Relaxed structures: I4/mmm In(001) on Fm-3m YSb(100)

9 cells of In(001) on 5 of YSb(100), with [010] along [01-3]; the film is strained by −1.3% and −1.3% in the plane and +3.1% along its normal. The learned potential PET-MAD placed the film on the substrate, for up to three pairs of terminations. DFT then relaxed up to 6 Å on each side of the interface, with the rest of the substrate held and the rest of the film rigid, and the same atoms of each slab alone.

The interface (In45Sb20Y20), relaxed in r2SCAN+rVV10:
85
Lattice="4.3787 8.7574 0 -8.7574 4.3787 0 0 0 35.84" pbc="T T F"
Sb -0.003 0.008 6.983
Sb -4.381 4.386 6.983
Sb -0.003 4.386 6.983
Sb -4.381 8.765 6.983
Sb -0.003 8.765 6.983
Y -2.193 2.198 7.232
Y -6.572 6.577 7.232
Y -2.193 6.577 7.232
Y 2.186 6.577 7.232
Y -2.193 10.955 7.232
Y 0.001 0.006 10.141
Y -4.378 4.385 10.141
Y 0.001 4.385 10.141
Y -4.378 8.764 10.141
Y 0.001 8.764 10.141
Sb -2.191 2.196 10.221
Sb -6.569 6.575 10.221
Sb -2.191 6.575 10.221
Sb 2.188 6.575 10.221
Sb -2.191 10.953 10.221
Sb -0.004 0.007 13.244
Sb -4.38 4.388 13.239
Sb -4.38 8.761 13.247
Sb 0.002 8.765 13.245
Y -2.189 2.201 13.284
Sb 0 4.386 13.263
Y -6.574 6.576 13.285
Y -2.185 6.575 13.281
Y 2.187 6.57 13.283
Y -2.192 10.953 13.262
Y 0.005 0.014 16.285
Y -4.375 4.379 16.272
Y -0.005 4.387 16.325
Y -4.386 8.771 16.291
Y -0.007 8.759 16.286
Sb -2.2 2.183 16.404
Sb -6.556 6.569 16.41
Sb -2.208 6.583 16.4
Sb 2.195 6.59 16.407
Sb -2.189 10.953 16.362
In 0.51 2.245 19.214
In -2.372 3.758 19.233
In 2.046 5.123 19.247
In -0.843 6.627 19.269
In -2.346 11.023 19.38
In -5.315 5.195 19.451
In 3.485 8.058 19.5
In 0.553 9.573 19.541
In -3.767 8.107 19.571
In -1.602 1.572 21.917
In -3.057 5.878 21.938
In -6.068 7.342 21.914
In 1.297 7.322 21.945
In -4.529 3.008 22.034
In -7.489 4.441 22.053
In -0.168 4.444 22.056
In -1.597 8.802 22.071
In -4.569 10.243 22.062
In 0.572 2.248 24.591
In -2.347 3.708 24.591
In -5.266 5.167 24.591
In 2.032 5.167 24.591
In -0.887 6.627 24.591
In -3.807 8.086 24.591
In 3.491 8.086 24.591
In 0.572 9.546 24.591
In -2.347 11.006 24.591
In -1.62 1.512 26.982
In -4.539 2.971 26.982
In -7.458 4.431 26.982
In -0.16 4.431 26.982
In -3.079 5.89 26.982
In -5.998 7.35 26.982
In 1.299 7.35 26.982
In -1.62 8.809 26.982
In -4.539 10.269 26.982
In 0.57 2.244 29.385
In -2.349 3.704 29.385
In -5.269 5.163 29.385
In 2.029 5.163 29.385
In -0.89 6.623 29.385
In -3.809 8.082 29.385
In 3.489 8.082 29.385
In 0.57 9.542 29.385
In -2.349 11.001 29.385

The strained slab of I4/mmm In(001) alone (In45), relaxed in r2SCAN+rVV10:
45
Lattice="4.3787 8.7574 0 -8.7574 4.3787 0 0 0 23.04" pbc="T T F"
In 0.579 2.262 6.471
In -2.34 3.721 6.471
In -5.259 5.181 6.471
In 2.039 5.181 6.471
In -0.88 6.641 6.471
In -3.799 8.1 6.471
In 3.498 8.1 6.471
In 0.579 9.56 6.471
In -2.34 11.019 6.471
In -1.609 1.532 9.023
In -4.528 2.992 9.023
In -7.447 4.451 9.023
In -0.149 4.451 9.023
In -3.068 5.911 9.023
In -5.987 7.37 9.023
In 1.31 7.37 9.023
In -1.609 8.83 9.023
In -4.528 10.29 9.023
In 0.583 2.263 11.519
In -2.336 3.723 11.519
In -5.255 5.182 11.519
In 2.043 5.182 11.519
In -0.876 6.642 11.519
In -3.796 8.101 11.519
In 3.502 8.101 11.519
In 0.583 9.561 11.519
In -2.336 11.02 11.519
In -1.609 1.526 13.91
In -4.528 2.986 13.91
In -7.447 4.445 13.91
In -0.149 4.445 13.91
In -3.068 5.905 13.91
In -5.987 7.364 13.91
In 1.31 7.364 13.91
In -1.609 8.824 13.91
In -4.528 10.284 13.91
In 0.581 2.259 16.313
In -2.338 3.718 16.313
In -5.258 5.178 16.313
In 2.04 5.178 16.313
In -0.879 6.637 16.313
In -3.798 8.097 16.313
In 3.5 8.097 16.313
In 0.581 9.556 16.313
In -2.338 11.016 16.313
